Relaxed surfaces of AcBO3 (P21/m)

Miller indices refer to the conventional cell with roughly a = 4.3 Å, b = 5.2 Å, c = 6.6 Å, beta = 108.0°. A slab's termination, or an adsorbate's site, needn't be the most stable one. Unless it was free, the lattice is the bulk crystal's, which may come from another functional.

A (110) slab (8 Ac, 8 B and 24 O atoms), relaxed in r2SCAN:
40
Lattice="6.6405 0 0 -1.4818 6.5922 0 0 0 27.3648" pbc="T T F"
O 1.246 1.685 7.982
O 2.425 5.274 8.408
O 4.289 3.648 8.463
Ac 0.11 3.874 8.728
B 0.563 0.883 8.846
B 3.103 4.188 8.903
Ac 3.519 1.087 9.192
O -0.326 6.312 9.316
O 6.039 1.326 9.463
O 2.437 3.445 9.904
O -0.281 4.116 11.136
O 2.792 6.198 11.507
O 2.506 1.189 11.561
Ac -1.373 6.442 11.763
B 3.13 0.082 12.1
B 5.724 3.352 12.094
Ac 2.108 3.613 12.376
O -0.286 2.23 12.565
O 4.59 3.83 12.701
O 1.012 5.944 13.071
O 4.859 6.588 14.294
O 2.763 2.11 14.664
O 1 3.71 14.8
Ac 5.246 2.326 14.989
B 1.629 2.587 15.27
B 4.224 5.857 15.265
Ac 0.604 6.09 15.602
O 4.848 4.751 15.804
O 3.08 6.334 15.858
O 0.994 1.823 16.228
O 4.917 2.495 17.461
O 1.315 4.613 17.902
O -0.442 6.219 18.049
Ac 3.834 4.853 18.173
B 4.25 1.751 18.462
B 0.151 5.057 18.519
Ac 0.603 2.065 18.637
O 3.065 2.292 18.902
O 4.928 0.666 18.957
O -0.533 4.254 19.383

A (001) slab (6 Ac, 6 B and 18 O atoms), relaxed in r2SCAN:
30
Lattice="4.3265 0 0 0 5.1899 0 0 0 32.3708" pbc="T T F"
O 4.13 2.672 7.972
O 4.13 5.113 7.972
Ac 1.907 1.297 8.338
B 3.648 3.892 8.36
O 2.485 3.892 9.164
O 1.535 1.297 10.741
B 0.392 1.297 11.52
Ac 2.117 3.892 11.645
O 4.222 0.11 11.992
O 4.222 2.484 11.992
O 1.949 2.705 14.138
O 1.949 5.079 14.138
Ac 4.053 1.297 14.478
B 1.453 3.892 14.624
O 0.334 3.892 15.428
O 3.548 1.297 16.943
B 2.429 1.297 17.747
Ac 4.156 3.892 17.893
O 1.933 0.11 18.233
O 1.933 2.484 18.233
O 3.986 2.705 20.379
O 3.986 5.079 20.379
Ac 1.764 1.297 20.726
B 3.49 3.892 20.85
O 2.347 3.892 21.629
O 1.397 1.297 23.207
B 0.233 1.297 24.011
Ac 1.975 3.892 24.033
O 4.079 0.077 24.399
O 4.079 2.518 24.399

A (120) slab (10 Ac, 10 B and 30 O atoms), relaxed in r2SCAN:
50
Lattice="6.6405 0 0 -2.9637 9.6449 0 0 0 26.4542" pbc="T T F"
O 2.853 7.343 8.114
O -0.201 5.784 8.355
Ac -1.406 7.97 8.408
B 2.314 8.551 8.598
O 3.165 9.63 8.567
O 1.054 8.515 9.187
B -0.87 5.286 9.441
O 2.402 3.034 9.574
Ac 2.085 5.477 9.607
O 4.63 5.944 9.884
O -0.291 4.325 10.229
Ac 0.042 1.8 10.321
O 4.297 1.795 10.497
B 3.029 2.288 10.541
O -1.585 9.007 10.54
O 2.268 1.857 11.632
O 1.115 6.575 11.709
B -2.329 8.657 11.663
Ac 0.682 9.177 11.741
O 3.172 9.35 11.975
O 2.797 4.961 12.223
Ac -1.345 5.251 12.517
O -1.801 7.744 12.519
B 1.674 5.672 12.601
O -0.29 2.802 12.714
O 1.003 5.317 13.74
O 2.514 0.375 13.935
B 5.679 2.447 13.854
Ac 2.058 2.869 13.937
O 4.557 3.158 14.231
O 1.218 8.414 14.479
O -0.402 1.545 14.745
Ac 3.708 8.587 14.713
O -1.555 6.262 14.823
B 0.078 9.107 14.791
B 4.324 5.831 15.913
O -0.665 8.757 15.914
O 3.056 6.325 15.957
Ac 0.671 6.319 16.133
O 1.004 3.794 16.225
O 2.724 2.176 16.57
Ac 5.268 2.642 16.847
O 4.951 5.085 16.88
B 1.583 2.833 17.013
O 3.336 9.249 17.267
O 1.225 8.134 17.887
B 2.076 9.213 17.856
Ac 2.119 0.149 18.046
O 0.914 2.335 18.099
O 4.501 0.777 18.34

A (121) slab (12 Ac, 12 B and 36 O atoms), relaxed in r2SCAN:
60
Lattice="8.3707 0 0 -3.0318 8.5617 0 0 0 29.3136" pbc="T T F"
O -1.008 5.268 8.717
B -1.408 4.06 9.333
O 5.623 3.848 9.515
Ac 5.489 6.462 9.809
O 2.975 7.169 9.835
O 1.185 0.173 9.912
O -0.379 3.375 9.942
Ac 1.071 5.555 10.031
O 5.857 0.865 10.797
B 3.306 8.168 10.752
B -0.839 8.442 10.78
O -0.497 7.103 11.002
O 2.05 3.81 11.529
O 2.699 0.834 11.621
Ac 4.509 2.671 11.559
O 4.363 7.881 11.623
Ac 0.131 1.763 11.71
O 5.441 5.183 11.931
B 2.351 4.653 12.601
O 1.864 5.945 12.564
B 6.463 4.742 12.747
O 6.787 3.405 12.819
O 3.242 4.258 13.55
O -1.364 5.638 13.635
Ac 0.249 7.618 13.601
O 0.691 0.082 13.731
O 4.495 1.392 13.796
Ac 4.411 6.681 13.859
O 0.937 2.342 14.46
B 1.205 1 14.612
B 5.452 0.986 14.702
O 2.689 8.206 14.853
O 2.163 0.594 15.518
Ac -0.786 3.866 15.454
O 5.967 1.904 15.583
Ac 3.377 2.93 15.713
O 4.99 4.91 15.679
O 0.384 6.29 15.763
O 5.209 7.143 16.495
B 5.533 5.806 16.566
O 1.762 4.603 16.749
B 1.275 5.895 16.712
O -1.815 5.365 17.383
Ac 6.526 0.223 17.603
O 3.958 1.152 17.692
O -0.737 2.667 17.691
O 1.575 6.738 17.785
Ac -0.883 7.877 17.754
O 4.123 3.445 18.312
O 0.8 1.121 18.517
B 4.465 2.105 18.534
B 0.319 2.38 18.562
Ac 2.554 4.993 19.282
O 5.472 1.813 19.402
O 4.005 7.173 19.371
O 0.65 3.379 19.478
Ac 6.508 4.086 19.505
O -1.998 6.699 19.798
B 5.034 6.487 19.981
O 4.633 5.28 20.596

A (12-1) slab (20 Ac, 20 B and 60 O atoms), relaxed in r2SCAN:
100
Lattice="10.09 0 0 -3.5195 12.655 0 0 0 26.2725" pbc="T T F"
O -2.92 12.403 7.894
Ac 8.962 1.412 8.039
O -0.823 6.273 8.038
O 5.306 6.103 8.128
O 3.523 12.278 8.113
Ac 7.267 7.658 8.207
O 6.574 1.885 8.418
O 8.571 3.951 8.351
O 6.846 10.081 8.452
B -0.702 5.035 8.642
B -2.581 11.3 8.624
B 6.247 0.566 8.736
B 4.51 6.836 9.001
Ac 6.157 4.057 9.429
O 5.092 8.027 9.465
O 3.344 6.45 9.562
Ac 4.462 10.447 9.55
O 5.326 0.33 9.733
O 3.866 3.207 9.734
O 0.235 4.915 9.657
O -1.65 11.387 9.653
O 2.197 9.491 9.765
Ac 1.08 7.215 10.031
Ac 2.901 0.937 10.144
O 0.295 1.666 10.145
O 8.557 0.164 10.284
O -1.465 7.973 10.296
O 7.077 6.186 10.402
B 9.5 0.933 10.916
B 3.554 3.804 10.929
B 7.789 7.149 11.046
B 1.878 10.072 10.967
O 7.354 3.174 11.548
O 2.433 3.382 11.607
O 4.48 4.609 11.59
O 0.719 9.757 11.617
O 5.664 9.72 11.718
O 2.832 10.82 11.662
Ac -0.053 3.715 11.777
Ac -1.759 10.023 11.79
Ac 4.884 7.041 12.145
Ac 6.617 0.632 12.176
O 9.396 1.16 12.248
O 7.509 7.487 12.336
O 4.131 1.077 12.415
O 0.356 6.175 12.366
O 2.387 7.416 12.428
O -1.359 12.435 12.47
B 7.174 3.539 12.874
B 1.356 6.784 13.087
B 5.506 9.885 13.069
B 3.115 0.505 13.151
O 8.075 4.358 13.518
O 6.211 2.904 13.624
O 4.496 9.223 13.743
O 6.474 10.546 13.803
Ac 3.689 3.37 13.923
O -0.619 9.191 13.894
O 0.938 3.073 14.003
Ac 1.995 9.67 13.993
Ac 0.291 0.359 14.382
O 7.9 0.497 14.43
O 2.928 0.838 14.472
Ac -1.491 6.654 14.459
O 1.216 6.91 14.454
O 2.255 12.113 14.518
O 4.045 5.771 14.625
O 6.112 6.949 14.678
B -0.963 9.595 15.147
B 6.819 0.116 15.187
B 4.944 6.597 15.293
B 0.906 3.151 15.356
O -0.309 10.612 15.776
O -1.826 8.793 15.887
O 4.75 2.704 16.033
Ac 7.361 3.003 15.992
O 1.925 3.805 16.026
O 0.02 2.364 16.087
Ac 5.742 9.477 16.114
O 6.644 0.622 16.437
O 3.457 10.249 16.417
O -1.394 5.068 16.511
O 4.558 7.181 16.483
O 6.573 11.802 16.495
Ac 4.215 0.154 16.603
Ac 2.254 6.301 16.557
O 1.725 8.697 16.705
B 2.314 9.925 17.064
B 4.803 2.993 17.418
B -0.491 5.475 17.466
O -0.144 6.827 17.496
B -2.577 11.669 17.494
O 1.819 0.073 17.747
O 5.932 3.542 17.881
O 1.554 10.723 17.898
Ac -0.442 9.205 17.953
O 3.721 2.486 18.137
Ac 1.374 2.498 18.169
O 0.274 4.625 18.226
O -2.505 10.462 18.154

A (120) slab (10 Ac, 10 B and 30 O atoms), relaxed in r2SCAN:
50
Lattice="6.6405 0 0 -2.9637 9.6449 0 0 0 27.9852" pbc="T T F"
O 1.66 2.606 8.379
B 0.826 1.952 9.205
O 0.993 9.089 9.211
Ac 3.738 1.857 9.356
O -0.47 2.252 9.578
O 2.86 7.674 9.937
O 1.397 0.875 9.968
Ac -1.333 8.043 10.133
B 1.678 8.34 10.134
O -0.176 5.786 10.216
B -0.859 5.28 11.279
O 2.662 3.163 11.404
O 1.03 8.119 11.356
Ac 2.068 5.671 11.493
O 4.593 5.865 11.695
O 4.297 1.52 11.944
Ac 0.165 1.85 12.124
O -0.253 4.35 12.114
B 3.186 2.265 12.307
O -1.727 9.055 12.341
O 2.509 1.928 13.455
B -2.393 8.677 13.482
O 1.031 6.562 13.655
Ac 0.638 9.102 13.657
O 3.12 9.349 13.872
O 2.752 4.989 14.113
Ac -1.406 5.236 14.328
O -1.799 7.776 14.33
O -0.314 2.765 14.531
B 1.624 5.662 14.503
O 0.958 5.283 15.644
B 5.65 2.428 15.678
O 2.448 0.343 15.871
Ac 2.03 2.843 15.862
O 4.538 3.173 16.041
O 1.279 8.473 16.29
Ac 3.804 8.667 16.492
O -0.467 1.53 16.581
O -1.799 6.219 16.629
B 0.09 9.058 16.706
O -0.592 8.552 17.77
B 4.194 5.998 17.851
Ac 0.564 6.295 17.853
O 0.798 3.818 18.017
O 3.011 6.664 18.049
O 2.665 2.441 18.407
Ac 5.098 2.836 18.629
B 1.369 2.742 18.78
O 4.879 5.249 18.774
O 0.535 2.087 19.606

A (100) slab (6 Ac, 6 B and 18 O atoms), relaxed in r2SCAN:
30
Lattice="5.1899 0 0 0 6.6405 0 0 0 26.5992" pbc="T T F"
O 0.126 1.334 8.098
O 2.469 1.334 8.098
B 1.297 0.638 8.232
O 1.297 5.983 8.744
Ac 1.297 3.476 8.778
O 3.892 4.233 9.379
Ac 3.892 0.132 9.75
B 3.892 3.204 10.307
O 2.702 2.639 10.686
O 5.082 2.639 10.686
O 0.112 6.378 11.906
O 2.483 6.378 11.906
B 1.297 5.744 12.202
Ac 1.297 2.088 12.751
O 1.297 4.603 12.974
O 3.892 2.751 13.626
Ac 3.892 5.266 13.849
B 3.892 1.609 14.397
O 2.707 0.976 14.693
O 5.078 0.976 14.693
O 0.107 4.715 15.913
O 2.487 4.715 15.913
B 1.297 4.149 16.292
Ac 1.297 0.581 16.849
O 1.297 3.121 17.22
Ac 3.892 3.878 17.821
O 3.892 1.37 17.855
B 3.892 0.075 18.367
O 2.721 6.02 18.501
O 5.064 6.02 18.501
